Relaxed structures from a DFT study of Al on Ga's site next to a vacancy of O in InGaZnO4 (P2/m); Ga and Zn ordered in rows, on the O site with 1 Ga at 1.94 Å and 3 In at 2.21 to 2.23 Å

They can include metastable forms, forms that only their symmetry keeps from distorting, and reference structures, such as a clean host or a free molecule. Many lattices were held, and may come from another functional. Learned potentials proposed many of the starting structures, and made any amorphous part.

A supercell with the defect (1 Al, 23 Ga, 24 In, 95 O and 24 Zn atoms, charge +2), relaxed in r2SCAN:
167
Lattice="-6.6269 -7.6318 8.5523 -6.6422 7.5823 -8.6074 -3.3892 -9.5682 -8.6349" pbc="T T T"
O -9.982 -1.79 -14.784
Ga -8.394 -2.864 -14.702
O -13.327 -5.803 -12.879
O -6.712 -5.777 -12.823
O -8.394 -2.917 -12.755
O -10.011 -5.799 -12.701
O -11.619 -2.925 -12.663
O -8.28 2.862 -12.638
In -11.697 -4.886 -11.692
In -8.347 -4.871 -11.687
In -6.687 -1.963 -11.662
In -8.193 0.981 -11.636
In -10.018 -2.137 -11.491
O -8.444 -0.952 -10.759
O -11.738 -6.798 -10.68
O -6.717 -3.886 -10.659
O -8.341 -6.761 -10.55
O -10.015 -4.008 -10.509
Zn -5.064 -6.716 -8.813
Zn -11.696 -6.752 -8.693
Zn -6.673 -3.888 -8.667
Zn -8.339 -1.003 -8.7
Ga -13.39 -9.586 -8.617
Ga -6.702 -9.576 -8.63
Ga -8.356 -6.748 -8.603
Ga -10.011 -3.92 -8.558
Ga -11.657 -1.036 -8.606
Ga -5.034 -1.019 -8.582
Ga -6.655 1.869 -8.561
O -10.038 -2.018 -8.541
O -13.472 -7.678 -8.366
O -6.709 -7.692 -8.394
O -8.379 -4.87 -8.381
O -8.27 0.926 -8.356
O -6.702 3.758 -8.381
O -9.978 -7.646 -8.309
O -4.979 -4.857 -8.258
O -11.638 -4.824 -8.298
O -6.655 -1.946 -8.33
O -13.402 -9.6 -6.471
O -6.718 -9.587 -6.452
Al -3.352 -7.638 -6.504
O -10.038 -3.879 -6.484
O -11.667 -1.057 -6.53
O -5.057 -1.033 -6.464
O -6.705 1.846 -6.464
O -8.34 4.734 -6.46
O -9.964 -9.555 -6.388
O -8.365 -6.769 -6.45
O -11.635 -6.714 -6.356
O -13.285 -3.869 -6.382
O -3.397 -3.9 -6.43
O -8.275 -0.977 -6.388
O -9.903 1.881 -6.381
O -6.589 -3.844 -6.334
O -4.953 4.817 -6.297
Ga -8.335 -10.506 -6.192
Ga -9.998 -7.67 -6.168
O -4.848 -6.757 -6.187
Ga -11.653 -4.822 -6.164
Ga -8.296 0.904 -6.15
Zn -11.685 -10.514 -6.103
Zn -5.012 -10.484 -6.057
Zn -13.381 -7.663 -6.072
Zn -6.643 -7.66 -6.056
Zn -8.322 -4.82 -6.084
Ga -4.985 -4.843 -6.105
Ga -6.658 -1.954 -6.139
Zn -3.348 -1.954 -6.073
Zn -4.995 0.911 -6.071
Zn -6.644 3.788 -6.05
O -15.206 -6.871 -5.982
Zn -9.969 -1.955 -6.048
O -13.272 -1.947 -4.252
O -10.008 -13.357 -4.199
O -8.348 -10.502 -4.245
O -9.989 -7.68 -4.224
O -11.632 -4.798 -4.224
O -5.022 -4.826 -4.16
O -6.67 -1.927 -4.201
O -11.584 0.897 -4.166
O -8.288 0.894 -4.215
O -11.641 -10.517 -4.121
O -13.242 -7.671 -4.082
O -6.626 -7.626 -4.063
O -8.312 -4.781 -4.103
O -9.939 -1.922 -4.087
O -3.331 -1.921 -4.089
O -4.981 0.926 -4.086
In -11.67 -12.441 -3.152
In -8.356 -12.413 -3.208
In -9.941 1.846 -3.169
In -10.003 -9.586 -3.08
In -6.691 -9.576 -3.096
In -11.606 -6.714 -3.089
In -8.358 -6.706 -3.103
In -13.262 -3.82 -3.086
In -9.977 -3.84 -3.073
In -6.688 -3.809 -3.085
In -3.341 -3.826 -3.071
In -11.617 -0.984 -3.109
In -4.992 -0.98 -3.063
In -1.683 -0.969 -3.096
In -3.329 1.872 -3.097
In -8.314 -0.978 -3.036
In -6.636 1.863 -3.043
In -5.147 -6.63 -2.908
O -11.669 -14.385 -2.19
O -3.349 -5.849 -2.154
O -8.367 -14.343 -2.135
O -6.732 -11.51 -2.092
O -8.35 -8.627 -2.085
O -9.995 -5.755 -2.071
O -11.64 -2.871 -2.064
O -5.015 -2.912 -2.06
O -9.99 -11.527 -1.975
O -11.651 -8.635 -1.969
O -4.983 -8.583 -1.999
O -13.235 -5.726 -1.958
O -6.66 -0.05 -2.039
O -6.753 -5.695 -1.907
O -8.321 -2.877 -1.934
O -1.677 -2.844 -1.924
O -9.992 0.001 -1.932
O -3.311 -0.014 -1.937
Ga -8.335 -14.321 -0.301
Zn -6.692 -11.493 -0.101
Zn -8.342 -8.63 -0.1
Zn -9.995 -5.742 -0.093
Zn -3.323 -5.743 -0.105
Zn -11.637 -2.863 -0.078
Zn -4.99 -2.862 -0.081
Zn -6.648 -0.022 -0.056
Ga -10.012 -11.527 -0.026
Ga -6.697 -5.735 0.031
Ga -8.337 -2.871 0.01
Ga -1.67 -2.852 0.019
O -5.056 -6.716 0.107
O -9.903 -15.228 0.242
O -8.397 -12.544 0.225
O -10.044 -9.644 0.158
O -6.621 -9.551 0.242
O -11.682 -6.762 0.171
O -6.709 -3.84 0.218
O -8.383 -0.978 0.192
O -1.681 -0.952 0.232
O -8.297 -6.688 0.299
O -9.947 -3.802 0.296
O -3.277 -3.81 0.276
O -11.633 -0.912 0.334
O -4.918 -0.926 0.311
O -6.683 -5.774 2.117
O -8.36 -2.879 2.129
O -8.262 -8.6 2.205
O -9.926 -5.705 2.225
O -4.904 -2.827 2.245
Ga -6.649 -9.565 2.416
Ga -8.316 -6.704 2.383
Ga -9.964 -3.814 2.422
Ga -3.293 -3.805 2.42
Zn -8.338 -12.48 2.528
Zn -4.97 -6.694 2.474
Zn -6.64 -3.8 2.457
O -8.32 -6.711 4.319
In -6.648 -5.733 5.346
O -6.667 -7.603 6.447
Zn -6.64 -7.649 8.373
